Relaxed structures from a DFT study of O3 adsorbed on fluorinated wurtzite ZnO(10-10), with 11.9 F per nm²

They can include metastable forms and reference structures, such as a clean host or a free molecule. Learned potentials proposed many of the starting structures, and made any amorphous part.

A slab (F32O51Zn64), relaxed in r2SCAN+rVV10 with the first 72 atoms held:
147
Lattice="12.9027 0 0 0 10.3924 0 0 0 30" pbc="T T F"
F 0.228 5.084 5
F 6.679 5.086 5.002
F 0.231 10.291 5
F 6.679 10.28 5.001
F 3.348 4.795 5.56
F 9.8 4.792 5.567
F 3.35 9.99 5.565
F 9.803 9.985 5.575
Zn 5.143 0.086 6.165
Zn 11.598 0.092 6.163
Zn 5.142 5.278 6.165
Zn 11.596 5.282 6.166
Zn 1.609 5.006 6.352
Zn 8.059 5.004 6.354
Zn 1.609 10.204 6.354
Zn 8.057 10.197 6.355
O 4.894 1.881 6.752
O 11.345 1.885 6.753
O 4.891 7.072 6.755
O 11.343 7.074 6.755
F 1.657 1.815 6.924
F 8.106 1.809 6.923
F 1.655 7.01 6.924
F 8.105 7.008 6.924
Zn 6.365 2.623 7.646
Zn 12.816 2.628 7.646
O 0.067 4.546 7.565
O 6.515 4.541 7.564
Zn 6.362 7.818 7.645
Zn 12.815 7.821 7.645
O 0.065 9.74 7.562
O 6.511 9.736 7.564
Zn 3.394 2.386 7.68
Zn 9.843 2.387 7.68
Zn 3.392 7.582 7.68
Zn 9.842 7.583 7.68
F 2.96 4.326 7.984
F 9.396 4.321 7.989
F 2.952 9.521 7.987
F 9.393 9.515 7.994
Zn 0.012 5.168 9.414
Zn 6.463 5.165 9.413
Zn 0.011 10.362 9.412
Zn 6.462 10.361 9.413
O 0.015 1.943 9.505
O 6.466 1.941 9.506
O 0.015 7.141 9.506
O 6.466 7.138 9.506
O 3.229 1.921 9.574
O 9.68 1.92 9.573
O 3.228 7.118 9.574
O 9.68 7.115 9.574
Zn 3.212 5.186 9.766
Zn 9.664 5.185 9.766
Zn 3.213 10.382 9.767
Zn 9.664 10.382 9.767
Zn 1.595 2.583 10.441
Zn 4.875 2.57 10.447
Zn 8.046 2.583 10.441
Zn 11.327 2.569 10.447
Zn 1.595 7.781 10.441
Zn 4.876 7.765 10.447
Zn 8.047 7.78 10.441
Zn 11.326 7.766 10.447
O 1.552 4.545 10.519
O 4.884 4.542 10.481
O 8.002 4.544 10.52
O 11.336 4.541 10.481
O 1.551 9.742 10.519
O 4.884 9.737 10.481
O 8.002 9.741 10.52
O 11.336 9.738 10.481
O 1.552 1.966 12.313
O 4.895 1.957 12.349
O 7.994 1.957 12.315
O 11.344 1.959 12.345
Zn 4.906 5.173 12.347
Zn 11.353 5.177 12.344
O 4.894 7.15 12.344
O 1.549 7.163 12.31
O 7.999 7.157 12.312
O 11.345 7.152 12.343
Zn 4.906 10.376 12.344
Zn 11.367 10.377 12.342
Zn 1.571 0.003 12.374
Zn 1.562 5.2 12.37
Zn 8.018 5.192 12.377
Zn 8.02 10.385 12.378
Zn 3.218 7.803 13.041
Zn 9.666 7.801 13.049
Zn 3.219 2.603 13.055
Zn 9.661 2.59 13.06
O 3.227 4.543 13.198
O 9.688 4.531 13.197
O 3.236 9.74 13.211
O 9.699 9.739 13.189
O 6.458 4.533 13.327
O 0.007 4.556 13.336
O 0.015 9.753 13.341
O 6.454 9.751 13.338
Zn 0.014 2.586 13.423
Zn 0.013 7.782 13.42
Zn 6.468 7.778 13.429
Zn 6.469 2.565 13.451
F 2.975 1.745 14.843
F 9.396 1.739 14.841
F 9.425 6.93 14.824
F 2.959 6.971 14.833
Zn 3.371 5.013 15.084
Zn 9.855 4.979 15.091
Zn 3.395 10.202 15.102
Zn 9.87 10.203 15.084
Zn 12.82 0.047 15.197
Zn 6.38 0.056 15.2
Zn 6.366 5.185 15.188
Zn 12.803 5.251 15.187
O 0.067 1.966 15.273
O 6.493 1.97 15.323
O 6.511 7.109 15.265
O 0.065 7.166 15.271
F 8.128 9.512 15.706
F 8.128 4.418 15.835
F 1.648 4.447 15.883
F 1.674 9.633 15.895
O 4.889 9.62 16.011
O 4.841 4.537 16.06
O 11.332 4.499 16.067
O 11.334 9.701 16.07
Zn 8.068 7.594 16.447
Zn 1.589 2.454 16.478
Zn 1.607 7.63 16.474
Zn 8.025 2.427 16.563
Zn 5.129 7.809 16.606
Zn 11.579 2.709 16.663
Zn 5.124 2.76 16.701
Zn 11.585 7.906 16.659
F 9.799 2.23 17.278
F 3.312 2.276 17.279
F 3.346 7.406 17.267
F 9.798 7.404 17.259
F 0.208 2.536 17.834
F 6.69 3.047 17.831
F 0.226 7.74 17.823
F 6.68 7.829 17.788
O 7.568 0.474 17.915
O 5.404 0.658 18.02
O 6.475 0.253 18.544

A slab (F32O51Zn64), relaxed in r2SCAN+rVV10 with the first 72 atoms held:
147
Lattice="12.9027 0 0 0 10.3924 0 0 0 30" pbc="T T F"
F 0.228 5.084 5
F 6.679 5.086 5.002
F 0.231 10.291 5
F 6.679 10.28 5.001
F 3.348 4.795 5.56
F 9.8 4.792 5.567
F 3.35 9.99 5.565
F 9.803 9.985 5.575
Zn 5.143 0.086 6.165
Zn 11.598 0.092 6.163
Zn 5.142 5.278 6.165
Zn 11.596 5.282 6.166
Zn 1.609 5.006 6.352
Zn 8.059 5.004 6.354
Zn 1.609 10.204 6.354
Zn 8.057 10.197 6.355
O 4.894 1.881 6.752
O 11.345 1.885 6.753
O 4.891 7.072 6.755
O 11.343 7.074 6.755
F 1.657 1.815 6.924
F 8.106 1.809 6.923
F 1.655 7.01 6.924
F 8.105 7.008 6.924
Zn 6.365 2.623 7.646
Zn 12.816 2.628 7.646
O 0.067 4.546 7.565
O 6.515 4.541 7.564
Zn 6.362 7.818 7.645
Zn 12.815 7.821 7.645
O 0.065 9.74 7.562
O 6.511 9.736 7.564
Zn 3.394 2.386 7.68
Zn 9.843 2.387 7.68
Zn 3.392 7.582 7.68
Zn 9.842 7.583 7.68
F 2.96 4.326 7.984
F 9.396 4.321 7.989
F 2.952 9.521 7.987
F 9.393 9.515 7.994
Zn 0.012 5.168 9.414
Zn 6.463 5.165 9.413
Zn 0.011 10.362 9.412
Zn 6.462 10.361 9.413
O 0.015 1.943 9.505
O 6.466 1.941 9.506
O 0.015 7.141 9.506
O 6.466 7.138 9.506
O 3.229 1.921 9.574
O 9.68 1.92 9.573
O 3.228 7.118 9.574
O 9.68 7.115 9.574
Zn 3.212 5.186 9.766
Zn 9.664 5.185 9.766
Zn 3.213 10.382 9.767
Zn 9.664 10.382 9.767
Zn 1.595 2.583 10.441
Zn 4.875 2.57 10.447
Zn 8.046 2.583 10.441
Zn 11.327 2.569 10.447
Zn 1.595 7.781 10.441
Zn 4.876 7.765 10.447
Zn 8.047 7.78 10.441
Zn 11.326 7.766 10.447
O 1.552 4.545 10.519
O 4.884 4.542 10.481
O 8.002 4.544 10.52
O 11.336 4.541 10.481
O 1.551 9.742 10.519
O 4.884 9.737 10.481
O 8.002 9.741 10.52
O 11.336 9.738 10.481
O 1.555 1.984 12.327
O 7.992 1.964 12.311
O 11.34 1.961 12.342
Zn 11.336 5.179 12.336
O 1.555 7.113 12.305
O 4.943 7.145 12.324
O 11.334 7.145 12.311
O 8.027 7.163 12.338
Zn 4.87 10.389 12.349
Zn 11.349 10.385 12.338
Zn 1.581 0.021 12.376
Zn 8 0 12.369
O 4.849 1.972 12.359
Zn 1.576 5.141 12.385
Zn 4.921 5.171 12.351
Zn 8.031 5.196 12.38
Zn 9.66 2.585 13.044
Zn 3.239 7.721 13.008
Zn 9.686 7.819 13.052
Zn 3.19 2.662 13.156
O 9.691 4.525 13.242
O 3.273 4.612 13.227
O 3.22 9.659 13.158
O 9.674 9.755 13.215
O 6.482 4.552 13.341
O 12.867 4.558 13.325
O 0.004 9.715 13.289
O 6.442 9.761 13.333
Zn 6.441 2.585 13.406
Zn 0.013 7.749 13.359
Zn 6.468 7.792 13.431
Zn 0.021 2.569 13.458
F 2.962 1.514 14.785
F 9.412 1.769 14.86
F 9.818 6.961 14.86
F 3.181 7.082 14.886
F 1.696 3.676 15.062
Zn 9.919 4.966 15.109
Zn 3.359 9.991 15.069
Zn 9.781 10.206 15.111
Zn 6.323 0.072 15.179
Zn 3.244 5.01 15.224
Zn 0.136 5.188 15.19
Zn 6.314 5.234 15.184
O 12.894 7.17 15.221
Zn 12.718 10.266 15.156
O 12.803 1.786 15.258
O 6.521 1.982 15.264
O 6.513 7.152 15.281
F 8.162 4.49 15.871
F 1.588 9.554 15.908
F 8.06 9.636 15.918
O 4.832 4.483 16.033
O 11.463 4.503 16.067
O 11.226 9.604 16.084
O 4.874 9.682 16.052
Zn 1.606 2.189 16.369
Zn 1.569 7.529 16.434
Zn 11.31 7.736 16.386
Zn 8.044 2.489 16.458
F 1.724 5.55 16.509
Zn 11.609 2.629 16.617
Zn 5.11 2.701 16.636
Zn 7.876 7.663 16.576
Zn 5.006 7.896 16.666
F 3.34 2.141 17.213
F 9.8 2.359 17.264
F 9.576 7.4 17.307
F 3.224 7.695 17.4
F 0.291 2.559 17.746
F 6.666 2.587 17.808
O 12.739 7.317 17.87
F 6.476 7.673 17.898
O 11.533 5.488 18.04
O 12.617 6.021 18.314

A slab (F32O51Zn64), relaxed in r2SCAN+rVV10 with the first 72 atoms held:
147
Lattice="12.9027 0 0 0 10.3924 0 0 0 30" pbc="T T F"
F 0.228 5.084 5
F 6.679 5.086 5.002
F 0.231 10.291 5
F 6.679 10.28 5.001
F 3.348 4.795 5.56
F 9.8 4.792 5.567
F 3.35 9.99 5.565
F 9.803 9.985 5.575
Zn 5.143 0.086 6.165
Zn 11.598 0.092 6.163
Zn 5.142 5.278 6.165
Zn 11.596 5.282 6.166
Zn 1.609 5.006 6.352
Zn 8.059 5.004 6.354
Zn 1.609 10.204 6.354
Zn 8.057 10.197 6.355
O 4.894 1.881 6.752
O 11.345 1.885 6.753
O 4.891 7.072 6.755
O 11.343 7.074 6.755
F 1.657 1.815 6.924
F 8.106 1.809 6.923
F 1.655 7.01 6.924
F 8.105 7.008 6.924
Zn 6.365 2.623 7.646
Zn 12.816 2.628 7.646
O 0.067 4.546 7.565
O 6.515 4.541 7.564
Zn 6.362 7.818 7.645
Zn 12.815 7.821 7.645
O 0.065 9.74 7.562
O 6.511 9.736 7.564
Zn 3.394 2.386 7.68
Zn 9.843 2.387 7.68
Zn 3.392 7.582 7.68
Zn 9.842 7.583 7.68
F 2.96 4.326 7.984
F 9.396 4.321 7.989
F 2.952 9.521 7.987
F 9.393 9.515 7.994
Zn 0.012 5.168 9.414
Zn 6.463 5.165 9.413
Zn 0.011 10.362 9.412
Zn 6.462 10.361 9.413
O 0.015 1.943 9.505
O 6.466 1.941 9.506
O 0.015 7.141 9.506
O 6.466 7.138 9.506
O 3.229 1.921 9.574
O 9.68 1.92 9.573
O 3.228 7.118 9.574
O 9.68 7.115 9.574
Zn 3.212 5.186 9.766
Zn 9.664 5.185 9.766
Zn 3.213 10.382 9.767
Zn 9.664 10.382 9.767
Zn 1.595 2.583 10.441
Zn 4.875 2.57 10.447
Zn 8.046 2.583 10.441
Zn 11.327 2.569 10.447
Zn 1.595 7.781 10.441
Zn 4.876 7.765 10.447
Zn 8.047 7.78 10.441
Zn 11.326 7.766 10.447
O 1.552 4.545 10.519
O 4.884 4.542 10.481
O 8.002 4.544 10.52
O 11.336 4.541 10.481
O 1.551 9.742 10.519
O 4.884 9.737 10.481
O 8.002 9.741 10.52
O 11.336 9.738 10.481
O 1.548 1.96 12.312
O 4.894 1.956 12.343
O 8.001 1.967 12.31
O 11.346 1.954 12.344
Zn 4.915 5.181 12.342
Zn 11.357 5.179 12.344
O 1.542 7.154 12.314
O 4.892 7.155 12.346
O 8.003 7.162 12.312
O 11.346 7.153 12.349
Zn 4.902 10.373 12.344
Zn 11.358 10.37 12.347
Zn 8.012 0.003 12.37
Zn 1.569 5.19 12.378
Zn 8.021 5.199 12.374
Zn 1.568 10.387 12.378
Zn 3.215 2.604 13.049
Zn 9.67 2.607 13.041
Zn 3.209 7.786 13.061
Zn 9.669 7.799 13.054
O 3.247 4.542 13.189
O 9.687 4.544 13.211
O 3.237 9.727 13.198
O 9.679 9.739 13.198
O 0.003 4.553 13.336
O 6.466 4.558 13.342
O 0.007 9.729 13.327
O 6.458 9.752 13.336
Zn 0.017 2.581 13.43
Zn 6.465 2.587 13.42
Zn 6.465 7.782 13.424
Zn 0.018 7.761 13.452
F 2.974 1.734 14.824
F 9.414 1.775 14.834
F 2.943 6.934 14.843
F 9.422 6.942 14.842
Zn 3.417 5.005 15.084
Zn 9.844 5.007 15.102
Zn 3.406 10.175 15.092
Zn 9.824 10.209 15.082
Zn 6.355 0.055 15.186
Zn 6.366 5.243 15.198
Zn 12.83 5.25 15.196
Zn 12.82 10.381 15.189
O 0.061 1.913 15.266
O 6.519 1.971 15.271
O 0.043 7.164 15.323
O 6.517 7.162 15.274
F 1.675 4.318 15.709
F 1.678 9.611 15.834
F 8.124 4.438 15.897
F 8.102 9.64 15.881
O 11.339 4.421 16.006
O 4.881 4.501 16.069
O 4.884 9.701 16.069
O 11.294 9.733 16.06
Zn 1.617 2.399 16.447
Zn 8.059 2.435 16.475
Zn 8.045 7.648 16.477
Zn 11.579 2.613 16.605
Zn 1.577 7.619 16.563
Zn 5.134 2.707 16.657
Zn 5.133 7.91 16.665
Zn 11.579 7.956 16.699
F 3.346 2.207 17.26
F 9.797 2.21 17.268
F 3.353 7.431 17.277
F 9.771 7.464 17.276
F 6.676 2.542 17.824
F 0.228 2.639 17.788
F 6.667 7.738 17.833
F 0.242 8.245 17.829
O 1.146 5.681 17.929
O 11.881 5.845 18.012
O 0.049 5.447 18.545
